Relaxed structures: TiTa3Mn8

One point defect at a time was put into TiTa3Mn8: Mn vacancy (site 1 of 4); Mn vacancy (site 4 of 4). The perfect cell has 36 atoms. Its lattice was held, and the atoms relaxed.

TiTa3Mn8 (P3m1), spin-polarized, relaxed in r2SCAN (doubtful):
{"group": "P3m1", "cell": {"a": 4.901, "c": 7.799}, "sites": [["Mn", "1b", "1/3", "2/3", 0.4356], ["Mn", "1b", "1/3", "2/3", 0.9349], ["Mn", "3d", 0.1652, 0.3305, 0.6872], ["Mn", "3d", 0.5011, 0.0022, 0.1833], ["Ta", "1a", 0, 0, 0.3724], ["Ta", "1c", "2/3", "1/3", 0.4961], ["Ta", "1c", "2/3", "1/3", 0.8739], ["Ti", "1a", 0, 0, 0.9964]]}

A neutral Mn vacancy (site 1 of 4) in TiTa3Mn8 (P3m1), 36-atom cell, spin-polarized, relaxed in PBEsol:
{"group": "P31m", "cell": {"a": 8.193, "c": 7.773}, "sites": [["Mn", "1a", 0, 0, 0.065], ["Mn", "2b", "1/3", "2/3", 0.0643], ["Mn", "2b", "1/3", "2/3", 0.5635], ["Mn", "3c", 0, 0.1651, 0.3215], ["Mn", "3c", 0, 0.8348, 0.809], ["Mn", "6d", 0.1585, 0.4945, 0.3147], ["Mn", "6d", 0.1595, 0.6643, 0.815], ["Ta", "3c", 0, 0.3318, 0.6341], ["Ta", "3c", 0, 0.6673, 0.499], ["Ta", "3c", 0, 0.6687, 0.1219], ["Ti", "3c", 0, 0.332, 0.0062]]}

A neutral Mn vacancy (site 1 of 4) in TiTa3Mn8 (P3m1), 36-atom cell, spin-polarized, relaxed in r2SCAN (doubtful):
{"group": "P31m", "cell": {"a": 8.489, "c": 7.799}, "sites": [["Mn", "1a", 0, 0, 0.0636], ["Mn", "2b", "1/3", "2/3", 0.065], ["Mn", "2b", "1/3", "2/3", 0.5649], ["Mn", "3c", 0, 0.1669, 0.3353], ["Mn", "3c", 0, 0.8337, 0.793], ["Mn", "6d", 0.1635, 0.4963, 0.313], ["Mn", "6d", 0.1642, 0.6682, 0.8171], ["Ta", "3c", 0, 0.338, 0.6284], ["Ta", "3c", 0, 0.6629, 0.5044], ["Ta", "3c", 0, 0.671, 0.124], ["Ti", "3c", 0, 0.331, 0.005]]}

A neutral Mn vacancy (site 4 of 4) in TiTa3Mn8 (P3m1), 36-atom cell, spin-polarized, relaxed in PBEsol:
35
Lattice="0 0 -7.7729 0 -8.1927 0 -7.0951 -4.0963 0" pbc="T T T"
Mn -5.908 -10.244 -6.339
Mn -2.353 -8.223 -6.345
Mn -5.881 -6.14 -6.345
Mn -3.586 -6.126 -6.343
Mn -1.142 -6.093 -6.337
Mn -0.024 -4.157 -6.337
Mn -4.721 -4.128 -6.343
Mn -3.516 -2.04 -6.343
Mn -1.218 -2.024 -6.343
Ta -4.732 -8.186 -4.909
Ta -0.007 -8.194 -4.909
Ta -2.365 -4.097 -4.894
Mn -7.085 -6.813 -4.367
Mn -2.373 -6.843 -4.367
Mn -4.711 -2.742 -4.329
Ta -7.087 -9.563 -3.898
Ta -4.728 -5.448 -3.906
Ta -2.376 -1.374 -3.906
Mn -4.686 -9.578 -2.44
Mn -5.907 -7.535 -2.442
Mn -3.592 -7.539 -2.442
Mn -1.158 -7.503 -2.442
Mn -7.093 -5.409 -2.442
Mn -2.383 -5.321 -2.443
Mn -1.314 -3.468 -2.443
Mn -5.874 -3.442 -2.44
Ta -4.728 -5.456 -0.973
Ta -0.002 -5.461 -0.968
Ta -2.369 -1.37 -0.973
Mn -4.721 -2.736 -0.554
Mn -7.085 -6.812 -0.519
Mn -2.373 -6.843 -0.519
Ti -4.735 -8.191 -0.026
Ti -0.004 -8.19 -0.026
Ti -2.369 -4.094 -0.016
